Relaxed crystal structures

La2N2S (C2/c), relaxed in r2SCAN:
{"group": "C2/c", "cell": {"a": 13.891, "b": 4.204, "c": 6.689, "beta": 101.44}, "sites": [["La", "8f", 0.1432, 0.2147, 0.146], ["N", "8f", 0.221, 0.366, 0.5303], ["S", "4e", 0, 0.7248, 0.25]]}

NaLa2NS2 (P-3m1), relaxed in r2SCAN:
{"group": "P-3m1", "cell": {"a": 4.004, "c": 9.831}, "sites": [["N", "1a", 0, 0, 0], ["La", "2d", "1/3", "2/3", 0.15], ["S", "2d", "2/3", "1/3", 0.3194], ["Na", "1b", 0, 0, 0.5]]}

La3AsS3 (P213), relaxed in r2SCAN:
{"group": "P2_13", "cell": {"a": 8.872}, "sites": [["La", "12b", 0.3731, 0.0014, 0.2496], ["As", "4a", 0.0759, 0.0759, 0.0759], ["S", "4a", 0.326, 0.326, 0.326], ["S", "4a", 0.5724, 0.5724, 0.5724], ["S", "4a", 0.8208, 0.8208, 0.8208]]}

Na7La8NS14 (Cm), relaxed in r2SCAN:
{"group": "Cm", "cell": {"a": 13.443, "b": 20.856, "c": 11.818, "beta": 114.47}, "sites": [["La", "2a", 0.033, 0, 0.012], ["La", "2a", 0.3186, 0, 0.1359], ["La", "4b", 0.296, 0.1847, 0.1438], ["La", "4b", 0.3175, 0.3961, 0.1553], ["La", "4b", 0.1587, 0.0992, 0.8333], ["La", "4b", 0.1545, 0.2994, 0.8187], ["La", "2a", 0.1564, 0.5, 0.8209], ["La", "4b", 0.4865, 0.0989, 0.4827], ["La", "4b", 0.4836, 0.2983, 0.4845], ["La", "2a", 0.4862, 0.5, 0.4924], ["Na", "4b", -0.022, 0.2056, -0.0159], ["Na", "4b", -0.013, 0.3995, -0.0154], ["Na", "4b", 0.1556, 0.0999, 0.3408], ["Na", "4b", 0.1467, 0.2985, 0.3161], ["Na", "2a", 0.151, 0.5, 0.317], ["Na", "4b", 0.8204, 0.102, 0.6532], ["Na", "4b", 0.8195, 0.3018, 0.6543], ["Na", "2a", 0.8193, 0.5, 0.6508], ["N", "4b", 0.1764, 0.0824, 0.0416], ["S", "4b", 0.1548, 0.297, 0.0643], ["S", "2a", 0.1607, 0.5, 0.0675], ["S", "2a", -0.0117, 0, 0.7428], ["S", "4b", -0.0082, 0.2015, 0.7353], ["S", "4b", -0.0046, 0.4003, 0.7331], ["S", "4b", 0.8235, 0.0999, 0.4011], ["S", "4b", 0.8192, 0.303, 0.398], ["S", "2a", 0.8222, 0.5, 0.3942], ["S", "2a", 0.9857, 0, 0.238], ["S", "4b", 0.9744, 0.2037, 0.236], ["S", "4b", 0.9833, 0.3978, 0.2381], ["S", "4b", 0.827, 0.098, 0.9131], ["S", "4b", 0.8157, 0.2998, 0.9091], ["S", "2a", 0.8235, 0.5, 0.8933], ["S", "4b", 0.1441, 0.1, 0.5722], ["S", "4b", 0.1491, 0.3, 0.5726], ["S", "2a", 0.1511, 0.5, 0.5734]]}

Na8La10N2S17 (Cm), relaxed in r2SCAN:
{"group": "Cm", "cell": {"a": 13.569, "b": 12.591, "c": 11.883, "beta": 114.51}, "sites": [["La", "2a", 0.003, 0, 0.002], ["La", "2a", 0.3403, 0, 0.1731], ["La", "4b", 0.3285, 0.333, 0.1747], ["La", "4b", 0.1513, 0.1506, 0.8291], ["La", "2a", 0.1584, 0.5, 0.8384], ["La", "4b", 0.5005, 0.168, 0.5065], ["La", "2a", 0.5115, 0.5, 0.5162], ["Na", "4b", -0.0058, 0.3346, 0.0023], ["Na", "4b", 0.1696, 0.1679, 0.3452], ["Na", "2a", 0.1707, 0.5, 0.3452], ["Na", "4b", 0.829, 0.1677, 0.6686], ["Na", "2a", 0.8318, 0.5, 0.6716], ["N", "2a", 0.0292, 0, 0.8283], ["N", "2a", 0.0328, 0, 0.7153], ["S", "4b", 0.17, 0.1644, 0.0917], ["S", "2a", 0.168, 0.5, 0.0871], ["S", "4b", 0.002, 0.3305, 0.7523], ["S", "4b", 0.84, 0.1658, 0.4212], ["S", "2a", 0.8406, 0.5, 0.4179], ["S", "2a", 0.9905, 0, 0.25], ["S", "4b", 0.9936, 0.331, 0.2578], ["S", "4b", 0.8261, 0.1637, 0.9267], ["S", "2a", 0.8301, 0.5, 0.9257], ["S", "4b", 0.1656, 0.1721, 0.589], ["S", "2a", 0.1625, 0.5, 0.5957]]}

Cs8La10N2S17 (Cm), relaxed in r2SCAN:
{"group": "Cm", "cell": {"a": 15.762, "b": 13.048, "c": 12.738, "beta": 119.07}, "sites": [["La", "2a", 0.012, 0, -0.025], ["La", "2a", 0.3282, 0, 0.1547], ["La", "4b", 0.3405, 0.336, 0.1494], ["La", "4b", 0.1382, 0.1442, 0.8087], ["La", "2a", 0.181, 0.5, 0.8188], ["La", "4b", 0.5033, 0.1668, 0.4868], ["La", "2a", 0.5081, 0.5, 0.5008], ["Cs", "4b", -0.0029, 0.346, -0.0184], ["Cs", "4b", 0.1715, 0.1718, 0.3294], ["Cs", "2a", 0.1684, 0.5, 0.3127], ["Cs", "4b", 0.8412, 0.1594, 0.6503], ["Cs", "2a", 0.8364, 0.5, 0.6595], ["N", "2a", 0.0253, 0, 0.8046], ["N", "2a", 0.0265, 0, 0.6967], ["S", "4b", 0.1748, 0.1579, 0.0607], ["S", "2a", 0.1996, 0.5, 0.0576], ["S", "4b", 0.0335, 0.3369, 0.7315], ["S", "4b", 0.8642, 0.1653, 0.3899], ["S", "2a", 0.8619, 0.5, 0.3999], ["S", "2a", 0.9807, 0, 0.2302], ["S", "4b", 0.9702, 0.3369, 0.2389], ["S", "4b", 0.8409, 0.1468, 0.9214], ["S", "2a", 0.7968, 0.5, 0.9101], ["S", "4b", 0.1445, 0.1692, 0.5832], ["S", "2a", 0.1439, 0.5, 0.5714]]}

Cs11La13N2S23 (Pm), relaxed in r2SCAN:
{"group": "Pm", "cell": {"a": 15.063, "b": 12.931, "c": 9.317, "beta": 122.23}, "sites": [["La", "1a", 0.014, 0, 0.03], ["La", "1a", -0.0011, 0, 0.485], ["La", "2c", 0.0016, 0.3307, 0.4792], ["La", "2c", 0.2416, 0.1505, 0.4341], ["La", "1b", 0.2476, 0.5, 0.4719], ["La", "2c", 0.4979, 0.3327, 0.477], ["La", "1a", 0.4766, 0, 0.4663], ["La", "2c", 0.7549, 0.1644, 0.5004], ["La", "1b", 0.7493, 0.5, 0.481], ["Cs", "2c", -0.0017, 0.3418, -0.0246], ["Cs", "1a", 0.497, 0, -0.0232], ["Cs", "2c", 0.4938, 0.3289, -0.0251], ["Cs", "2c", 0.2555, 0.1542, -0.0162], ["Cs", "1b", 0.2532, 0.5, -0.0338], ["Cs", "2c", 0.7355, 0.167, -0.0209], ["Cs", "1b", 0.7442, 0.5, -0.0152], ["N", "1a", 0.1891, 0, 0.2105], ["N", "1a", 0.2959, 0, 0.3153], ["S", "2c", 0.2687, 0.3343, 0.2739], ["S", "1a", 0.7715, 0, 0.3038], ["S", "2c", 0.774, 0.3289, 0.3026], ["S", "2c", 0.0055, 0.1544, 0.2528], ["S", "1b", 0.017, 0.5, 0.2908], ["S", "2c", 0.5268, 0.1637, 0.2995], ["S", "1b", 0.522, 0.5, 0.2885], ["S", "1a", 0.7734, 0, 0.7287], ["S", "2c", 0.7284, 0.3358, 0.6754], ["S", "1a", 0.2243, 0, 0.6497], ["S", "2c", 0.2243, 0.3247, 0.6475], ["S", "2c", 0.9885, 0.1607, 0.6922], ["S", "1b", 0.9816, 0.5, 0.6614], ["S", "2c", 0.4719, 0.1684, 0.662], ["S", "1b", 0.4754, 0.5, 0.6667]]}

K11La13N2S23 (Pm), relaxed in r2SCAN:
{"group": "Pm", "cell": {"a": 14.838, "b": 12.779, "c": 8.72, "beta": 124.06}, "sites": [["La", "1a", 0, 0, 0], ["La", "1a", -0.0053, 0, 0.5088], ["La", "2c", 0.0016, 0.3321, 0.5035], ["La", "2c", 0.2524, 0.1661, 0.501], ["La", "1b", 0.2545, 0.5, 0.5016], ["La", "2c", 0.507, 0.3321, 0.5051], ["La", "1a", 0.508, 0, 0.5015], ["La", "2c", 0.7541, 0.1484, 0.4786], ["La", "1b", 0.7511, 0.5, 0.5027], ["K", "2c", -0.0017, 0.3385, 0.0004], ["K", "1a", 0.4968, 0, 1.0039], ["K", "2c", 0.5039, 0.3312, 0.0031], ["K", "2c", 0.2569, 0.1683, 0.0021], ["K", "1b", 0.2542, 0.5, 0.0035], ["K", "2c", 0.7466, 0.1558, 0.0163], ["K", "1b", 0.752, 0.5, -0.0024], ["N", "1a", 0.7028, 0, 0.2763], ["N", "1a", 0.8134, 0, 0.365], ["S", "2c", 0.2657, 0.3337, 0.2903], ["S", "1a", 0.2443, 0, 0.2607], ["S", "2c", 0.7695, 0.3316, 0.2885], ["S", "2c", 0.011, 0.1572, 0.2651], ["S", "1b", 0.0154, 0.5, 0.298], ["S", "2c", 0.5113, 0.1658, 0.2891], ["S", "1b", 0.5158, 0.5, 0.2871], ["S", "1a", 0.7592, 0, 0.7479], ["S", "2c", 0.739, 0.331, 0.7089], ["S", "1a", 0.2411, 0, 0.7105], ["S", "2c", 0.236, 0.3313, 0.7092], ["S", "2c", 0.9993, 0.1617, 0.7504], ["S", "1b", 0.9908, 0.5, 0.7105], ["S", "2c", 0.4871, 0.1628, 0.7092], ["S", "1b", 0.489, 0.5, 0.716]]}

Cs11La13N2Se18S5 (Pm), relaxed in r2SCAN:
{"group": "Pm", "cell": {"a": 15.54, "b": 13.258, "c": 9.654, "beta": 122.44}, "sites": [["La", "1a", 0.016, 0, 0.034], ["La", "1a", -0.0003, 0, 0.4611], ["La", "2c", 0.0001, 0.3276, 0.4458], ["La", "2c", 0.2397, 0.1481, 0.4079], ["La", "1b", 0.2465, 0.5, 0.4428], ["La", "2c", 0.499, 0.3316, 0.4506], ["La", "1a", 0.4645, 0, 0.4283], ["La", "2c", 0.7623, 0.1615, 0.481], ["La", "1b", 0.7507, 0.5, 0.4526], ["Cs", "2c", -0.0002, 0.3327, -0.0562], ["Cs", "1a", 0.499, 0, -0.0472], ["Cs", "2c", 0.4948, 0.3278, -0.05], ["Cs", "2c", 0.2484, 0.1545, -0.0474], ["Cs", "1b", 0.2533, 0.5, -0.0631], ["Cs", "2c", 0.7407, 0.1621, -0.0519], ["Cs", "1b", 0.7437, 0.5, -0.0435], ["N", "1a", 0.1867, 0, 0.1975], ["N", "1a", 0.2908, 0, 0.2939], ["Se", "2c", 0.267, 0.3322, 0.2424], ["Se", "1a", 0.7699, 0, 0.2692], ["Se", "2c", 0.7701, 0.3268, 0.2666], ["S", "2c", 0.009, 0.1525, 0.2356], ["Se", "1b", 0.0145, 0.5, 0.2497], ["Se", "2c", 0.5273, 0.161, 0.2723], ["Se", "1b", 0.5208, 0.5, 0.2581], ["S", "1a", 0.8001, 0, 0.7168], ["Se", "2c", 0.7322, 0.3347, 0.6534], ["Se", "1a", 0.2279, 0, 0.6345], ["Se", "2c", 0.2262, 0.3237, 0.6247], ["S", "2c", 0.9866, 0.1659, 0.6412], ["Se", "1b", 0.9835, 0.5, 0.6363], ["Se", "2c", 0.4739, 0.1671, 0.6404], ["Se", "1b", 0.4768, 0.5, 0.643]]}

Cs11La13N2Se6S17 (Pm), relaxed in r2SCAN:
{"group": "Pm", "cell": {"a": 15.219, "b": 13.035, "c": 9.433, "beta": 122.27}, "sites": [["La", "1a", 0.014, 0, 0.038], ["La", "1a", -0.0021, 0, 0.4823], ["La", "2c", -0.0002, 0.3309, 0.4727], ["La", "2c", 0.2409, 0.1503, 0.4295], ["La", "1b", 0.245, 0.5, 0.474], ["La", "2c", 0.497, 0.3337, 0.4727], ["La", "1a", 0.4728, 0, 0.46], ["La", "2c", 0.7549, 0.1644, 0.4982], ["La", "1b", 0.7488, 0.5, 0.4675], ["Cs", "2c", -0.0026, 0.3431, -0.0307], ["Cs", "1a", 0.4968, 0, -0.0258], ["Cs", "2c", 0.4919, 0.3261, -0.0302], ["Cs", "2c", 0.2527, 0.1539, -0.0197], ["Cs", "1b", 0.2535, 0.5, -0.0484], ["Cs", "2c", 0.7346, 0.167, -0.0281], ["Cs", "1b", 0.7403, 0.5, -0.0113], ["N", "1a", 0.188, 0, 0.2122], ["N", "1a", 0.2941, 0, 0.3137], ["Se", "2c", 0.2637, 0.3365, 0.2584], ["Se", "1a", 0.7655, 0, 0.2866], ["S", "2c", 0.7729, 0.327, 0.2992], ["S", "2c", 0.006, 0.1537, 0.2516], ["S", "1b", 0.0157, 0.5, 0.2871], ["S", "2c", 0.5273, 0.1639, 0.3006], ["S", "1b", 0.5229, 0.5, 0.2855], ["S", "1a", 0.7797, 0, 0.7279], ["Se", "2c", 0.7313, 0.3385, 0.682], ["Se", "1a", 0.2289, 0, 0.659], ["S", "2c", 0.2216, 0.3239, 0.6397], ["S", "2c", 0.9862, 0.1631, 0.6787], ["S", "1b", 0.9796, 0.5, 0.6515], ["S", "2c", 0.4697, 0.1689, 0.6536], ["S", "1b", 0.4717, 0.5, 0.6597]]}

Cs11La13N2Se3S20 (Pm), relaxed in r2SCAN:
{"group": "Pm", "cell": {"a": 15.134, "b": 12.99, "c": 9.368, "beta": 122.24}, "sites": [["La", "1a", 0.014, 0, 0.034], ["La", "1a", 0.0002, 0, 0.4849], ["La", "2c", 0, 0.3308, 0.4762], ["La", "2c", 0.2406, 0.1489, 0.4332], ["La", "1b", 0.2457, 0.5, 0.4742], ["La", "2c", 0.4997, 0.3332, 0.4767], ["La", "1a", 0.4746, 0, 0.4635], ["La", "2c", 0.7541, 0.1662, 0.4998], ["La", "1b", 0.7484, 0.5, 0.4752], ["Cs", "2c", -0.0074, 0.3423, -0.0309], ["Cs", "1a", 0.4923, 0, -0.0288], ["Cs", "2c", 0.493, 0.3275, -0.0266], ["Cs", "2c", 0.2544, 0.1515, -0.0222], ["Cs", "1b", 0.2542, 0.5, -0.0457], ["Cs", "2c", 0.7355, 0.171, -0.0285], ["Cs", "1b", 0.7431, 0.5, -0.0176], ["N", "1a", 0.1884, 0, 0.2115], ["N", "1a", 0.2949, 0, 0.315], ["Se", "2c", 0.2635, 0.335, 0.2583], ["Se", "1a", 0.7652, 0, 0.2864], ["S", "2c", 0.773, 0.3289, 0.2998], ["S", "2c", 0.0055, 0.154, 0.2522], ["S", "1b", 0.0159, 0.5, 0.2895], ["S", "2c", 0.5268, 0.1638, 0.3003], ["S", "1b", 0.5224, 0.5, 0.2873], ["S", "1a", 0.7758, 0, 0.727], ["S", "2c", 0.7273, 0.3376, 0.6707], ["S", "1a", 0.2234, 0, 0.6473], ["S", "2c", 0.2225, 0.3233, 0.6427], ["S", "2c", 0.987, 0.1618, 0.6856], ["S", "1b", 0.9802, 0.5, 0.6572], ["S", "2c", 0.4708, 0.1688, 0.6583], ["S", "1b", 0.4738, 0.5, 0.6638]]}

Cs11La13N2Se3S20 (Pm), relaxed in r2SCANh:
{"group": "Pm", "cell": {"a": 15.119, "b": 12.977, "c": 9.363, "beta": 122.23}, "sites": [["La", "1a", 0.014, 0, 0.034], ["La", "1a", -0.0003, 0, 0.4838], ["La", "2c", -0.0005, 0.3309, 0.4749], ["La", "2c", 0.2401, 0.1487, 0.4316], ["La", "1b", 0.2451, 0.5, 0.4727], ["La", "2c", 0.4991, 0.3332, 0.4753], ["La", "1a", 0.4736, 0, 0.4618], ["La", "2c", 0.7535, 0.1662, 0.4985], ["La", "1b", 0.7478, 0.5, 0.4737], ["Cs", "2c", -0.008, 0.3424, -0.0323], ["Cs", "1a", 0.4918, 0, -0.0301], ["Cs", "2c", 0.4924, 0.3275, -0.028], ["Cs", "2c", 0.254, 0.1516, -0.0238], ["Cs", "1b", 0.2536, 0.5, -0.047], ["Cs", "2c", 0.735, 0.171, -0.0298], ["Cs", "1b", 0.7424, 0.5, -0.019], ["N", "1a", 0.1879, 0, 0.2108], ["N", "1a", 0.2944, 0, 0.314], ["Se", "2c", 0.2628, 0.3348, 0.2566], ["Se", "1a", 0.7645, 0, 0.2848], ["S", "2c", 0.7723, 0.3289, 0.2982], ["S", "2c", 0.0049, 0.1542, 0.2511], ["S", "1b", 0.0152, 0.5, 0.2877], ["S", "2c", 0.5262, 0.1637, 0.2988], ["S", "1b", 0.5218, 0.5, 0.2857], ["S", "1a", 0.7754, 0, 0.7258], ["S", "2c", 0.7269, 0.3376, 0.6696], ["S", "1a", 0.2229, 0, 0.6461], ["S", "2c", 0.2221, 0.3234, 0.6415], ["S", "2c", 0.9866, 0.162, 0.6843], ["S", "1b", 0.9797, 0.5, 0.6561], ["S", "2c", 0.4703, 0.1688, 0.6571], ["S", "1b", 0.4733, 0.5, 0.6625]]}

Cs11La13N2Se3S20 (P1), relaxed in r2SCAN:
{"group": "P1", "cell": {"a": 15.022, "b": 13.039, "c": 9.386, "alpha": 89.55, "beta": 122.36, "gamma": 90.16}, "sites": [["La", "1a", 0.015, 0, 0.045], ["La", "1a", 0.9976, 0.0093, 0.455], ["La", "1a", 0.0062, 0.3146, 0.4925], ["La", "1a", -0.002, 0.6565, 0.4904], ["La", "1a", 0.218, 0.1611, 0.4483], ["La", "1a", 0.245, 0.8253, 0.4767], ["La", "1a", 0.2475, 0.4928, 0.4829], ["La", "1a", 0.4949, 0.3254, 0.4881], ["La", "1a", 0.4986, 0.6594, 0.4851], ["La", "1a", 0.4948, -0.0041, 0.49], ["La", "1a", 0.7515, 0.1615, 0.4993], ["La", "1a", 0.7531, 0.8274, 0.497], ["La", "1a", 0.7505, 0.4914, 0.4945], ["Cs", "1a", -0.0074, 0.3242, 0.0053], ["Cs", "1a", -0.0016, 0.6509, -0.0131], ["Cs", "1a", 0.498, -0.003, -0.0166], ["Cs", "1a", 0.5001, 0.3226, -0.0142], ["Cs", "1a", 0.4969, 0.6604, -0.0116], ["Cs", "1a", 0.2626, 0.1609, -0.017], ["Cs", "1a", 0.2586, 0.827, -0.0183], ["Cs", "1a", 0.2474, 0.4929, -0.0187], ["Cs", "1a", 0.7628, 0.1696, 0.0127], ["Cs", "1a", 0.7381, 0.8178, -0.0074], ["Cs", "1a", 0.7474, 0.4933, -0.0067], ["N", "1a", 0.0208, 0.1092, 0.2324], ["N", "1a", 0.0215, 0.1788, 0.3416], ["S", "1a", 0.2477, -0.0085, 0.2608], ["S", "1a", 0.2642, 0.3297, 0.2871], ["S", "1a", 0.2696, 0.6604, 0.2936], ["S", "1a", 0.7677, -0.0027, 0.3036], ["S", "1a", 0.772, 0.3246, 0.3114], ["S", "1a", 0.7706, 0.6611, 0.308], ["S", "1a", 0.0119, 0.8363, 0.2616], ["S", "1a", 0.018, 0.4929, 0.3049], ["S", "1a", 0.5235, 0.1576, 0.3089], ["S", "1a", 0.5239, 0.8322, 0.3075], ["S", "1a", 0.5189, 0.493, 0.2982], ["Se", "1a", 0.7484, -0.0075, 0.7237], ["Se", "1a", 0.9903, 0.1466, 0.7252], ["Se", "1a", 0.9892, 0.8356, 0.6979], ["S", "1a", 0.7252, 0.3274, 0.681], ["S", "1a", 0.7273, 0.6588, 0.6792], ["S", "1a", 0.2255, -0.0071, 0.6588], ["S", "1a", 0.2323, 0.3274, 0.6735], ["S", "1a", 0.2253, 0.662, 0.6658], ["S", "1a", 0.979, 0.4931, 0.6762], ["S", "1a", 0.4665, 0.1578, 0.6629], ["S", "1a", 0.4721, 0.8277, 0.669], ["S", "1a", 0.4778, 0.4939, 0.677]]}
